Relaxed structures: P63/mmc Zr(0001) on Pmmn Cu3Sn(100)

6 cells of Zr(0001) on 2 of Cu3Sn(100), with [1-100] along [010]; the film is strained by −2.0% and −2.6% in the plane and +1.6% along its normal. The learned potential PET-MAD placed the film on the substrate, for up to three pairs of terminations. DFT then relaxed up to 6 Å on each side of the interface, with the rest of the substrate held and the rest of the film rigid, and the same atoms of each slab alone.

The interface (Cu36Sn12Zr30), relaxed in r2SCAN+rVV10:
78
Lattice="0 5.4595 0 -9.5132 0 0 0 0 38.4" pbc="T T F"
Sn -5.522 2.734 7.362
Sn -0.765 2.734 7.362
Cu -5.692 0.003 7.699
Cu -0.935 0.003 7.699
Cu -7.885 1.413 7.697
Cu -3.128 1.413 7.697
Cu -7.886 4.05 7.699
Cu -3.13 4.05 7.699
Sn -8.734 0.002 9.762
Sn -3.977 0.002 9.762
Cu -6.36 1.422 9.752
Cu -1.603 1.422 9.752
Cu -8.645 2.732 9.768
Cu -3.889 2.732 9.768
Cu -6.358 4.039 9.752
Cu -1.602 4.039 9.752
Cu -5.715 0 11.868
Cu -0.958 0 11.868
Cu -7.873 1.387 11.884
Cu -3.116 1.387 11.884
Sn -5.506 2.73 11.924
Sn -0.75 2.73 11.924
Cu -7.874 4.073 11.884
Cu -3.118 4.073 11.884
Sn -8.77 0.007 14.019
Cu -6.398 1.347 14.042
Cu -1.647 1.324 14.03
Cu -8.551 2.726 14.046
Cu -3.793 2.724 14.046
Cu -6.404 4.13 14.029
Cu -1.644 4.108 14.04
Sn -4.014 5.445 14.019
Cu -5.699 0.016 16.185
Cu -3.183 1.343 16.158
Cu -7.825 1.411 16.227
Sn -0.744 2.664 16.166
Sn -5.495 2.775 16.164
Cu -7.947 4.122 16.16
Cu -3.067 4.056 16.227
Cu -0.928 5.416 16.183
Cu -1.797 1.284 18.243
Cu -6.552 4.092 18.246
Sn -8.751 0.121 18.349
Sn -4.013 5.354 18.349
Cu -6.149 1.51 18.405
Cu -1.384 3.897 18.414
Cu -8.591 2.723 18.478
Cu -3.813 2.756 18.467
Zr -0.881 1.496 20.736
Zr -7.319 1.452 20.825
Zr -5.644 4.144 20.754
Zr -2.553 4.186 20.82
Zr -4.115 1.438 20.895
Zr -8.865 4.106 20.895
Zr -7.234 5.065 23.34
Zr -0.947 5.104 23.334
Zr -8.87 2.304 23.402
Zr -2.471 2.343 23.351
Zr -5.715 2.359 23.368
Zr -4.115 5.029 23.387
Zr -7.277 1.413 26.008
Zr -4.106 1.413 26.008
Zr -0.935 1.413 26.008
Zr -8.862 4.143 26.008
Zr -5.691 4.143 26.008
Zr -2.52 4.143 26.008
Zr -8.865 2.31 28.646
Zr -5.694 2.31 28.646
Zr -2.523 2.31 28.646
Zr -7.279 5.039 28.646
Zr -4.108 5.039 28.646
Zr -0.937 5.039 28.646
Zr -7.296 1.414 31.102
Zr -4.125 1.414 31.102
Zr -0.954 1.414 31.102
Zr -8.881 4.143 31.102
Zr -5.71 4.143 31.102
Zr -2.539 4.143 31.102

The strained slab of P63/mmc Zr(0001) alone (Zr30), relaxed in r2SCAN+rVV10:
30
Lattice="0 5.4595 0 -9.5132 0 0 0 0 24" pbc="T T F"
Zr -7.259 1.431 6.896
Zr -4.088 1.431 6.896
Zr -0.917 1.431 6.896
Zr -8.845 4.16 6.896
Zr -5.673 4.16 6.896
Zr -2.502 4.16 6.896
Zr -8.843 2.319 9.337
Zr -5.672 2.319 9.337
Zr -2.501 2.319 9.337
Zr -7.257 5.048 9.337
Zr -4.086 5.048 9.337
Zr -0.915 5.048 9.337
Zr -7.258 1.409 11.998
Zr -4.087 1.409 11.998
Zr -0.915 1.409 11.998
Zr -8.843 4.139 11.998
Zr -5.672 4.139 11.998
Zr -2.501 4.139 11.998
Zr -8.846 2.306 14.635
Zr -5.675 2.306 14.635
Zr -2.503 2.306 14.635
Zr -7.26 5.036 14.635
Zr -4.089 5.036 14.635
Zr -0.918 5.036 14.635
Zr -7.277 1.41 17.092
Zr -4.106 1.41 17.092
Zr -0.935 1.41 17.092
Zr -8.862 4.14 17.092
Zr -5.691 4.14 17.092
Zr -2.52 4.14 17.092
